Relaxed structures from a DFT study of one Ta atom on free-standing monolayer h-BN with a six-atom hole (one ring)

They can include metastable forms and reference structures, such as a clean host or a free molecule. Learned potentials proposed many of the starting structures, and made any amorphous part.

A slab (B33N33Ta, net moment 1 μB), relaxed in r2SCAN+rVV10:
67
Lattice="14.9964 0 0 -7.4982 12.9873 0 0 0 14" pbc="T T F"
N 3.778 0.698 0.019
N 6.254 0.718 0.016
N 8.732 0.722 0.015
N 11.208 0.728 0.014
B 7.499 1.448 0.015
B 12.487 1.393 0.015
B 5.045 1.452 0.018
B 9.975 1.452 0.014
B 2.815 1.616 0.02
N -0.005 2.745 0.018
N 12.491 2.837 0.016
N 2.489 2.909 0.02
N 5.003 2.896 0.019
N 7.494 2.894 0.016
N 9.985 2.89 0.015
B -1.214 3.512 0.018
B 1.147 3.549 0.02
B 3.773 3.646 0.02
B 6.259 3.625 0.018
B 8.748 3.619 0.016
B 11.254 3.587 0.016
N -1.249 5.001 0.019
N 1.232 5.018 0.02
N 11.245 5.037 0.017
N 3.746 5.065 0.02
N 6.245 5.065 0.019
N 8.743 5.061 0.017
B -2.492 5.745 0.018
B -0.018 5.744 0.019
B 2.471 5.763 0.02
B 4.998 5.791 0.02
B 7.5 5.788 0.018
B 10.002 5.776 0.017
N -2.506 7.203 0.018
N -0.007 7.199 0.019
N 2.494 7.214 0.02
N 4.994 7.231 0.02
N 7.492 7.233 0.018
N 9.99 7.224 0.018
B -3.754 7.95 0.018
B -1.258 7.924 0.019
B 1.236 7.929 0.019
B 6.243 7.948 0.019
B 3.743 7.954 0.02
B 8.746 7.955 0.018
N -3.769 9.395 0.018
N -1.256 9.37 0.018
N 1.247 9.376 0.018
N 3.76 9.41 0.018
N 6.238 9.403 0.018
N 8.729 9.412 0.018
B -2.513 10.094 0.018
B -0.01 10.092 0.017
B 2.494 10.108 0.017
B 7.486 10.068 0.017
B -5.019 10.19 0.018
B 5.008 10.162 0.017
N -2.512 11.538 0.017
N -0.007 11.539 0.016
N 2.502 11.549 0.016
N -5.066 11.599 0.018
N 5.066 11.628 0.016
B -3.815 12.201 0.018
B -1.264 12.249 0.016
B 1.243 12.265 0.015
B 3.752 12.284 0.015
Ta 6.708 12.845 0.016

A slab (B33N33Ta, net moment 5 μB), relaxed in r2SCAN+rVV10:
67
Lattice="14.9964 0 0 -7.4982 12.9873 0 0 0 14" pbc="T T F"
N 3.79 0.698 0.026
N 6.266 0.719 0.024
N 8.744 0.723 0.02
N 11.219 0.729 0.016
B 7.511 1.448 0.022
B 12.498 1.394 0.016
B 5.057 1.453 0.024
B 9.986 1.452 0.017
B 2.828 1.617 0.024
N 0.006 2.745 0.017
N 12.502 2.838 0.016
N 2.5 2.909 0.021
N 5.015 2.897 0.022
N 7.505 2.895 0.02
N 9.997 2.891 0.017
B -1.203 3.513 0.016
B 1.159 3.549 0.018
B 3.784 3.647 0.02
B 6.271 3.626 0.02
B 8.759 3.619 0.019
B 11.265 3.588 0.016
N -1.238 5.002 0.016
N 1.243 5.018 0.017
N 11.256 5.038 0.017
N 3.757 5.066 0.018
N 6.257 5.066 0.019
N 8.754 5.062 0.018
B -2.48 5.746 0.017
B -0.006 5.745 0.017
B 2.483 5.764 0.017
B 5.01 5.791 0.018
B 7.512 5.789 0.019
B 10.014 5.777 0.018
N -2.494 7.204 0.019
N 0.005 7.199 0.018
N 2.506 7.215 0.017
N 5.005 7.231 0.017
N 7.504 7.234 0.019
N 10.001 7.225 0.019
B -1.246 7.925 0.02
B 1.248 7.93 0.018
B 6.255 7.949 0.018
B -3.742 7.95 0.021
B 3.755 7.955 0.017
B 8.758 7.956 0.02
N -3.757 9.395 0.023
N -1.244 9.371 0.022
N 1.26 9.377 0.019
N 3.773 9.411 0.017
N 6.25 9.404 0.017
N 8.741 9.413 0.021
B -2.5 10.094 0.024
B 0.003 10.093 0.021
B 2.506 10.109 0.018
B 7.498 10.068 0.019
B -5.006 10.19 0.023
B 5.02 10.164 0.017
N -2.5 11.538 0.025
N 0.005 11.54 0.022
N 2.514 11.55 0.019
N -5.053 11.6 0.025
N 5.079 11.63 0.016
B -3.802 12.202 0.026
B -1.252 12.25 0.024
B 1.255 12.266 0.02
B 3.764 12.285 0.017
Ta 6.72 12.85 0.018

A slab (B33N33Ta, net moment 1 μB), relaxed in r2SCAN+rVV10:
67
Lattice="14.9964 0 0 -7.4982 12.9873 0 0 0 14" pbc="T T F"
N 3.758 0.706 6.996
N 6.255 0.717 7.005
N 8.754 0.715 7.01
N 11.259 0.706 7.011
B 5.04 1.449 6.998
B 7.509 1.439 7.006
B 10 1.438 7.008
B 12.457 1.456 7.002
B 2.804 1.637 6.99
N 0.01 2.807 6.982
N 2.489 2.929 6.981
N 5.005 2.89 6.995
N 7.505 2.881 7.004
N 10.006 2.877 7.004
N 12.512 2.86 6.995
B -1.187 3.552 6.988
B 1.156 3.59 6.983
B 3.776 3.649 6.99
B 6.264 3.613 7
B 8.758 3.607 7.005
B 11.258 3.602 7
N -1.251 5.032 6.994
N 1.233 5.049 6.99
N 6.249 5.048 7.003
N 8.75 5.046 7.007
N 11.247 5.045 7.002
N 3.744 5.063 6.996
B -2.495 5.767 7.002
B -0.017 5.771 6.995
B 2.474 5.774 6.995
B 4.999 5.776 7.002
B 7.503 5.772 7.007
B 9.999 5.779 7.007
N -2.518 7.221 7.007
N -0.016 7.221 7.003
N 2.487 7.217 7.003
N 4.987 7.207 7.008
N 7.491 7.207 7.012
N 9.981 7.224 7.012
B -1.269 7.942 7.008
B 1.233 7.939 7.005
B 3.741 7.937 7.008
B 6.24 7.918 7.013
B -3.773 7.962 7.012
B 8.729 7.957 7.015
N 6.229 9.347 7.017
N -3.797 9.41 7.013
N -1.272 9.388 7.012
N 1.241 9.385 7.011
N 3.75 9.385 7.013
N 8.698 9.403 7.017
B -2.537 10.105 7.012
B -0.018 10.099 7.012
B 2.498 10.099 7.013
B 5.012 10.1 7.017
B 7.445 10.121 7.015
B -5.069 10.184 7.013
N -0.008 11.546 7.012
N 2.527 11.545 7.015
N -5.13 11.616 7.01
N -2.542 11.551 7.01
N 5.102 11.566 7.019
B -3.857 12.212 7.006
B 3.803 12.248 7.015
B -1.276 12.251 7.009
B 1.258 12.257 7.013
Ta 6.982 12.375 7.009
